Relaxed surfaces of Sr2ZnPt (P63/mmc)

Miller indices refer to the conventional cell with roughly a = 4.5 Å, c = 14.5 Å. A slab's termination, or an adsorbate's site, needn't be the most stable one. Unless it was free, the lattice is the bulk crystal's, which may come from another functional.

A (0001) slab (2 Pt, 4 Sr and 2 Zn atoms), relaxed in r2SCAN+rVV10:
8
Lattice="4.392 0 0 -2.196 3.8036 0 0 0 27.1562" pbc="T T F"
Sr 2.196 1.268 7.712
Pt 0 2.536 9.609
Zn 0 0 9.666
Sr 2.196 1.268 11.666
Sr 0 2.536 15.49
Zn 0 0 17.49
Pt 2.196 1.268 17.547
Sr 0 2.536 19.444

A (10-15) slab (10 Pt, 20 Sr and 10 Zn atoms), relaxed in r2SCAN+rVV10:
40
Lattice="4.392 0 0 2.196 24.564 0 0 0 30.1191" pbc="T T F"
Sr 2.196 0.469 7.921
Sr 4.392 10.357 9.656
Zn 4.392 13.488 9.787
Pt 4.392 0.54 10.128
Sr 2.196 21.939 10.093
Pt 2.196 12.41 10.494
Zn 4.392 24.078 10.915
Sr 2.196 2.69 11.01
Zn 2.196 10.375 11.931
Sr 2.196 7.137 12.12
Pt 4.392 21.988 12.362
Sr 4.392 18.748 12.514
Pt 4.392 9.371 12.741
Sr 4.392 12.608 12.788
Zn 2.196 20.979 13.147
Sr 2.196 24.266 13.246
Zn 4.392 7.47 14.454
Sr 4.392 4.26 14.618
Pt 2.196 19.015 14.771
Sr 2.196 15.836 15.036
Sr 2.196 9.733 15.083
Pt 2.196 6.554 15.348
Sr 4.392 21.309 15.501
Zn 4.392 18.099 15.665
Sr 2.196 1.303 16.874
Zn 2.196 4.59 16.973
Sr 4.392 12.961 17.331
Pt 4.392 16.198 17.378
Sr 4.392 6.821 17.605
Pt 4.392 3.581 17.757
Sr 2.196 18.432 17.999
Zn 2.196 15.194 18.188
Sr 2.196 22.88 19.11
Zn 4.392 1.491 19.205
Pt 2.196 13.159 19.625
Pt 2.196 0.465 19.991
Sr 2.196 3.63 20.026
Zn 4.392 12.081 20.333
Sr 4.392 15.213 20.463
Sr 4.392 0.536 22.198

A (1 0 -1 13) slab (18 Pt, 36 Sr and 18 Zn atoms), relaxed in r2SCAN+rVV10:
72
Lattice="4.392 0 0 2.196 51.8334 0 0 0 29.2769" pbc="T T F"
Sr 4.395 48.766 8.286
Sr 2.194 22.023 8.814
Sr 4.39 17.491 9.509
Sr 2.199 45.349 9.803
Sr 4.39 26.58 9.937
Pt 2.199 48.434 10.471
Zn 4.39 20.513 10.609
Pt 4.39 23.152 10.658
Pt 2.194 19.164 10.904
Zn 2.194 24.535 10.902
Sr 2.195 13.626 11.094
Zn 4.395 47.271 11.062
Sr 4.394 41.839 11.248
Zn 2.194 16.695 11.701
Sr 4.394 50.398 11.697
Pt 4.394 44.902 12.039
Pt 2.194 26.824 12.163
Sr 4.391 10.133 12.277
Pt 4.39 15.492 12.272
Sr 2.197 38.23 12.36
Sr 2.194 21.754 12.537
Zn 2.198 43.725 12.609
Zn 4.39 28.013 12.836
Sr 2.195 6.358 13.229
Sr 4.39 18.382 13.189
Sr 4.39 24.874 13.197
Sr 4.393 34.398 13.333
Zn 4.391 13.214 13.441
Sr 2.199 46.92 13.362
Pt 2.197 41.284 13.47
Pt 2.195 11.904 13.783
Zn 4.394 40.036 13.891
Sr 4.39 2.398 14.395
Zn 2.195 9.403 14.451
Sr 2.197 30.335 14.511
Pt 4.393 37.516 14.529
Pt 4.391 8.095 14.748
Sr 2.195 15.276 14.766
Zn 2.197 36.208 14.826
Sr 4.394 43.213 14.882
Zn 4.391 5.575 15.386
Pt 2.197 33.707 15.494
Pt 2.195 4.327 15.807
Zn 4.393 32.397 15.836
Sr 4.391 11.212 15.944
Sr 4.39 50.525 15.915
Sr 2.197 39.253 16.048
Sr 4.394 20.737 16.08
Sr 4.395 27.229 16.088
Zn 4.394 17.598 16.441
Zn 2.194 1.886 16.668
Sr 2.198 23.857 16.739
Sr 2.195 7.381 16.917
Pt 4.394 30.119 17.005
Sr 4.393 35.478 16.999
Pt 2.198 18.787 17.114
Pt 4.39 0.709 17.238
Zn 2.198 28.916 17.576
Sr 2.194 47.046 17.58
Sr 4.39 3.772 18.029
Sr 2.197 31.985 18.183
Zn 2.194 50.173 18.215
Zn 2.198 21.076 18.375
Pt 2.198 26.447 18.372
Pt 4.394 22.459 18.619
Zn 4.394 25.098 18.668
Pt 4.39 49.011 18.806
Sr 4.394 19.031 19.34
Sr 2.194 0.262 19.474
Sr 4.394 28.12 19.767
Sr 2.198 23.588 20.463
Sr 2.193 48.679 20.991

A (1 0 -1 13) slab (28 Pt, 56 Sr and 28 Zn atoms), relaxed in r2SCAN+rVV10:
112
Lattice="4.392 0 0 2.196 51.8334 0 0 0 34.9811" pbc="T T F"
Sr 4.393 51.055 7.581
Sr 2.197 47.486 8.727
Pt 2.197 50.474 9.716
Sr 4.393 43.821 9.932
Zn 4.393 49.266 10.174
Sr 2.197 19.699 10.382
Sr 4.393 24.17 10.694
Pt 4.393 46.842 10.924
Sr 4.393 15.656 11.006
Sr 2.197 0.425 11.179
Sr 2.197 40.179 11.159
Zn 2.197 45.639 11.355
Sr 2.197 11.859 11.774
Pt 4.393 21.054 12.101
Zn 2.197 22.388 12.108
Pt 2.197 43.205 12.118
Zn 4.393 18.509 12.381
Sr 4.392 36.554 12.375
Sr 2.197 48.697 12.458
Sr 4.393 8.039 12.567
Pt 2.197 17.225 12.596
Zn 4.393 42.011 12.582
Pt 2.196 24.864 12.851
Zn 2.197 14.742 13.158
Zn 4.392 26.117 13.31
Pt 4.393 13.476 13.375
Pt 4.393 39.582 13.35
Sr 2.196 32.904 13.569
Sr 4.393 45.063 13.657
Sr 2.197 4.078 13.769
Zn 2.197 38.378 13.812
Zn 4.393 10.988 13.911
Pt 2.197 9.712 14.11
Sr 4.393 23.178 14.245
Sr 2.197 19.856 14.262
Pt 2.196 35.936 14.56
Zn 2.197 7.227 14.663
Sr 4.392 29.166 14.841
Sr 4.393 16.339 14.899
Sr 2.197 41.439 14.881
Zn 4.392 34.724 15.001
Sr 4.392 0.52 15.113
Pt 4.393 5.957 15.052
Sr 2.197 12.648 15.647
Pt 4.392 32.281 15.739
Zn 4.393 3.574 16.123
Sr 2.196 25.789 16.06
Sr 4.393 37.789 16.096
Zn 2.196 31.089 16.195
Sr 4.393 8.966 16.387
Sr 4.392 48.695 16.442
Pt 2.197 2.377 16.59
Pt 2.195 28.742 17.155
Sr 2.197 5.536 17.275
Sr 2.196 34.156 17.287
Zn 4.392 51.779 17.366
Zn 4.392 27.523 17.615
Sr 4.391 21.932 17.706
Sr 2.196 45.146 17.694
Pt 2.197 50.559 17.826
Pt 4.392 25.092 18.391
Sr 4.392 30.607 18.539
Sr 2.195 18.502 18.594
Zn 2.196 48.213 18.786
Sr 4.392 1.68 18.921
Zn 2.196 23.895 18.858
Sr 4.391 41.513 18.885
Pt 4.392 47.021 19.242
Sr 4.391 14.821 19.335
Pt 2.195 21.512 19.929
Sr 2.196 26.949 19.868
Zn 4.392 44.578 19.98
Sr 2.195 11.129 20.082
Sr 2.195 37.863 20.1
Sr 4.392 50.135 20.14
Zn 4.391 20.242 20.318
Pt 2.196 43.366 20.421
Sr 2.195 4.29 20.736
Sr 4.391 7.613 20.72
Pt 4.391 17.757 20.871
Zn 2.195 16.481 21.07
Sr 4.391 23.391 21.212
Zn 2.196 40.924 21.169
Sr 4.391 34.239 21.324
Sr 2.196 46.398 21.412
Pt 2.195 13.993 21.606
Pt 4.391 39.72 21.631
Zn 2.196 1.352 21.671
Zn 4.391 12.726 21.823
Pt 4.392 2.604 22.13
Pt 4.391 10.244 22.385
Sr 2.195 19.429 22.414
Zn 4.391 37.291 22.4
Sr 2.195 30.605 22.523
Zn 2.195 8.959 22.6
Sr 4.392 42.748 22.606
Zn 4.391 5.081 22.873
Pt 2.195 6.415 22.88
Pt 2.195 36.097 22.863
Sr 4.391 15.609 23.207
Zn 2.195 33.663 23.626
Sr 4.391 27.043 23.802
Sr 2.195 39.123 23.822
Sr 2.195 11.813 23.975
Pt 4.391 32.46 24.057
Sr 2.195 3.298 24.287
Sr 4.391 7.77 24.599
Zn 4.391 30.036 24.807
Sr 4.391 35.481 25.049
Pt 2.195 28.828 25.265
Sr 2.195 31.816 26.255
Sr 4.391 28.247 27.4

A (11-29) slab (16 Pt, 32 Sr and 16 Zn atoms), relaxed in r2SCAN+rVV10:
64
Lattice="7.6072 0 0 3.8036 25.146 0 0 0 28.7132" pbc="T T F"
Sr 2.702 1.498 7.779
Sr 4.926 12.932 8.49
Sr 10.151 24.842 8.973
Zn 7.559 2.678 9.276
Pt 5.083 2.405 9.429
Sr 8.877 11.181 9.772
Zn 7.675 14.167 9.929
Pt 2.545 13.912 10.099
Sr 6.362 22.98 10.29
Pt 1.267 0.834 10.436
Zn 3.798 0.688 10.618
Sr 2.71 3.717 10.898
Sr 5.043 9.362 11.173
Pt 6.354 12.387 11.174
Zn 3.828 12.244 11.353
Sr 4.931 15.284 11.531
Sr 10.19 21.151 11.684
Pt 8.908 24.043 11.837
Zn 3.837 24.152 11.787
Sr 6.37 1.96 12.181
Sr 1.249 7.652 12.609
Zn 7.573 10.642 12.629
Pt 2.51 10.54 12.677
Sr 8.877 13.598 12.866
Sr 6.356 19.389 13.125
Pt 5.073 22.374 13.135
Zn 7.621 22.332 13.181
Sr 2.521 0.18 13.46
Sr 5.056 5.964 13.985
Zn 3.793 8.904 14.118
Pt 6.337 8.957 14.086
Sr 5.068 11.885 14.222
Sr 10.146 17.695 14.491
Pt 8.878 20.623 14.628
Zn 3.814 20.676 14.595
Sr 10.158 23.615 14.728
Sr 1.283 4.254 15.253
Zn 7.593 7.248 15.532
Pt 2.534 7.206 15.579
Sr 8.858 10.191 15.588
Sr 6.337 15.982 15.847
Pt 5.097 19.04 16.037
Zn 7.641 18.938 16.084
Sr 6.359 21.927 16.104
Sr 5.041 2.474 16.533
Zn 3.77 5.428 16.926
Pt 6.306 5.537 16.876
Sr 5.024 8.429 17.029
Sr 2.677 14.296 17.182
Zn 3.779 17.336 17.36
Pt 8.86 17.193 17.539
Sr 10.172 20.218 17.54
Sr 1.094 0.717 17.815
Zn 7.612 3.746 18.095
Pt 2.536 3.599 18.277
Sr 1.245 6.6 18.423
Pt 5.063 15.668 18.614
Zn 7.539 15.413 18.785
Sr 6.338 18.399 18.941
Pt 6.328 2.029 19.284
Zn 3.852 1.756 19.437
Sr 5.063 4.738 19.74
Sr 2.682 16.648 20.223
Sr 1.102 2.936 20.934

A (10-17) slab (12 Pt, 24 Sr and 12 Zn atoms), relaxed in r2SCAN+rVV10:
48
Lattice="4.392 0 0 2.196 30.8319 0 0 0 30.0274" pbc="T T F"
Sr 2.196 0.148 7.972
Sr 2.196 12.96 9.324
Sr 2.196 27.603 9.63
Zn 2.196 16.031 10.009
Pt 2.196 30.719 10.164
Pt 4.392 14.833 10.509
Zn 4.392 29.585 10.788
Sr 4.392 9.383 11.249
Sr 2.196 1.876 11.368
Sr 4.392 24.103 11.429
Zn 4.392 12.573 11.567
Pt 4.392 27.287 11.883
Pt 2.196 11.432 12.197
Zn 2.196 26.148 12.486
Sr 2.196 14.612 12.79
Sr 2.196 29.375 13.116
Sr 2.196 6.046 13.326
Sr 2.196 20.645 13.415
Zn 2.196 9.258 13.575
Pt 2.196 23.876 13.674
Pt 4.392 8.183 14.302
Zn 4.392 22.785 14.349
Sr 4.392 11.388 14.566
Sr 4.392 26.014 14.834
Sr 4.392 2.804 15.193
Sr 4.392 17.429 15.461
Zn 4.392 6.033 15.679
Pt 4.392 20.634 15.725
Pt 2.196 4.941 16.354
Zn 2.196 19.56 16.453
Sr 2.196 8.172 16.612
Sr 2.196 22.772 16.701
Sr 4.392 30.275 16.912
Sr 2.196 14.205 17.237
Zn 2.196 2.669 17.542
Pt 2.196 17.386 17.831
Pt 4.392 1.53 18.144
Zn 4.392 16.245 18.46
Sr 4.392 4.714 18.598
Sr 2.196 26.941 18.659
Sr 4.392 19.434 18.779
Zn 2.196 30.064 19.239
Pt 4.392 13.984 19.518
Pt 4.392 28.93 19.864
Zn 2.196 12.786 20.018
Sr 2.196 1.215 20.398
Sr 2.196 15.858 20.703
Sr 2.196 28.669 22.055

A (1 0 -1 12) slab (18 Pt, 36 Sr and 18 Zn atoms), relaxed in r2SCAN+rVV10:
72
Lattice="4.392 0 0 0 48.2184 0 0 0 29.3899" pbc="T T F"
Sr 2.196 47.643 7.922
Sr 0 44.042 9.029
Sr 2.196 19.618 9.126
Sr 0 24.5 9.567
Pt 0 47.034 10.047
Sr 2.196 40.326 10.243
Sr 0 15.479 10.381
Zn 2.196 45.818 10.484
Pt 0 21.098 10.715
Zn 2.196 22.498 10.691
Zn 0 18.509 11.201
Pt 2.196 43.377 11.207
Sr 2.196 0.591 11.543
Sr 0 36.668 11.514
Zn 0 42.162 11.637
Pt 2.196 17.25 11.663
Sr 2.196 11.808 11.786
Pt 2.196 24.9 11.754
Zn 0 26.127 12.407
Pt 0 39.724 12.432
Zn 2.196 14.886 12.634
Sr 2.196 33.015 12.718
Sr 0 45.238 12.747
Sr 2.196 20.052 12.787
Zn 2.196 38.523 12.91
Sr 0 8.209 13.01
Sr 0 23.119 12.966
Pt 0 13.639 13.083
Pt 2.196 36.097 13.746
Sr 2.196 41.609 13.931
Sr 0 29.22 13.965
Zn 0 11.279 14.072
Sr 2.196 4.457 14.206
Sr 0 16.626 14.228
Zn 0 34.86 14.162
Pt 2.196 10.026 14.457
Pt 0 32.404 14.933
Zn 2.196 7.57 15.228
Sr 2.196 25.804 15.162
Sr 0 37.972 15.184
Zn 2.196 31.15 15.318
Sr 2.196 13.209 15.425
Sr 0 0.82 15.459
Pt 0 6.333 15.644
Pt 2.196 28.791 16.307
Sr 2.196 19.31 16.424
Sr 2.196 34.22 16.38
Zn 0 3.907 16.48
Sr 0 22.378 16.603
Sr 2.196 45.41 16.643
Sr 0 9.415 16.672
Zn 0 27.544 16.756
Pt 2.196 2.706 16.958
Zn 2.196 16.302 16.982
Pt 0 17.53 17.636
Sr 0 30.622 17.604
Pt 0 25.18 17.727
Zn 2.196 0.267 17.753
Sr 0 41.839 17.847
Sr 2.196 5.762 17.876
Zn 2.196 23.921 18.188
Pt 0 47.271 18.183
Zn 0 19.931 18.699
Pt 2.196 21.331 18.675
Zn 0 44.83 18.905
Sr 2.196 26.95 19.009
Sr 0 2.103 19.147
Pt 2.196 43.614 19.342
Sr 2.196 17.929 19.823
Sr 0 22.812 20.264
Sr 2.196 46.606 20.36
Sr 0 43.005 21.468
